Relaxed crystal structures

FeCo4Ni7 (P-1), relaxed in r2SCAN:
{"group": "P-1", "cell": {"a": 4.235, "b": 5.007, "c": 6.469, "alpha": 78.91, "beta": 72.85, "gamma": 90.08}, "sites": [["Fe", "1a", 0, 0, 0], ["Co", "2i", 0.0029, 0.1683, 0.3367], ["Co", "2i", 0.4972, 0.5823, 0.6659], ["Ni", "1c", 0, 0.5, 0], ["Ni", "2i", -0.0012, 0.3337, 0.6669], ["Ni", "2i", 0.4984, 0.2536, 0.9985], ["Ni", "2i", 0.4976, 0.0826, 0.6661]]}

FeCo4Ni7 (P4/mmm), relaxed in r2SCAN:
{"group": "P4/mmm", "cell": {"a": 3.461, "c": 10.715}, "sites": [["Fe", "1a", 0, 0, 0], ["Ni", "1c", 0.5, 0.5, 0], ["Ni", "4i", 0, 0.5, 0.1666], ["Co", "2g", 0, 0, 0.3337], ["Co", "2h", 0.5, 0.5, 0.3325], ["Ni", "2e", 0, 0.5, 0.5]]}

Co5Ni7 (P4/mmm), relaxed in r2SCAN:
{"group": "P4/mmm", "cell": {"a": 3.444, "c": 10.741}, "sites": [["Co", "1a", 0, 0, 0], ["Ni", "1c", 0.5, 0.5, 0], ["Ni", "4i", 0, 0.5, 0.166], ["Co", "2g", 0, 0, 0.3337], ["Co", "2h", 0.5, 0.5, 0.3317], ["Ni", "2e", 0, 0.5, 0.5]]}

Zr2CoNi6 (C2/m), relaxed in r2SCAN:
{"group": "C2/m", "cell": {"a": 4.673, "b": 8.105, "c": 6.265, "beta": 105.39}, "sites": [["Zr", "4i", 0.3964, 0, 0.7274], ["Co", "2a", 0, 0, 0], ["Ni", "4e", 0.25, 0.25, 0], ["Ni", "8j", 0.1204, 0.1668, 0.3438]]}

FeCoNi3 (Cmcm), relaxed in r2SCAN:
{"group": "Cmcm", "cell": {"a": 3.563, "b": 17.365, "c": 3.497}, "sites": [["Fe", "4c", 0, 0.1496, 0.25], ["Co", "4c", 0, 0.9508, 0.25], ["Ni", "4c", 0, 0.3508, 0.25], ["Ni", "4c", 0, 0.5494, 0.25], ["Ni", "4c", 0, 0.7496, 0.25]]}

LiCo2Ni5 (Fmm2), relaxed in r2SCAN:
{"group": "Fmm2", "cell": {"a": 4.91, "b": 8.064, "c": 8.552}, "sites": [["Li", "4a", 0, 0, 0], ["Co", "8c", 0, 0.2436, 0.3285], ["Ni", "4a", 0, 0, 0.4988], ["Ni", "8b", 0.25, 0.25, 0.0786], ["Ni", "8d", 0.2468, 0, 0.7482]]}

LiCo2Ni5 (P4/mmm), relaxed in r2SCAN:
{"group": "P4/mmm", "cell": {"a": 3.49, "c": 6.958}, "sites": [["Li", "1a", 0, 0, 0], ["Ni", "1c", 0.5, 0.5, 0], ["Ni", "4i", 0, 0.5, 0.2525], ["Co", "1b", 0, 0, 0.5], ["Co", "1d", 0.5, 0.5, 0.5]]}

CoNi6Al (P4/mmm), relaxed in r2SCAN:
{"group": "P4/mmm", "cell": {"a": 3.499, "c": 7.061}, "sites": [["Co", "1a", 0, 0, 0], ["Ni", "1c", 0.5, 0.5, 0], ["Ni", "1d", 0.5, 0.5, 0.5], ["Ni", "4i", 0, 0.5, 0.2461], ["Al", "1b", 0, 0, 0.5]]}
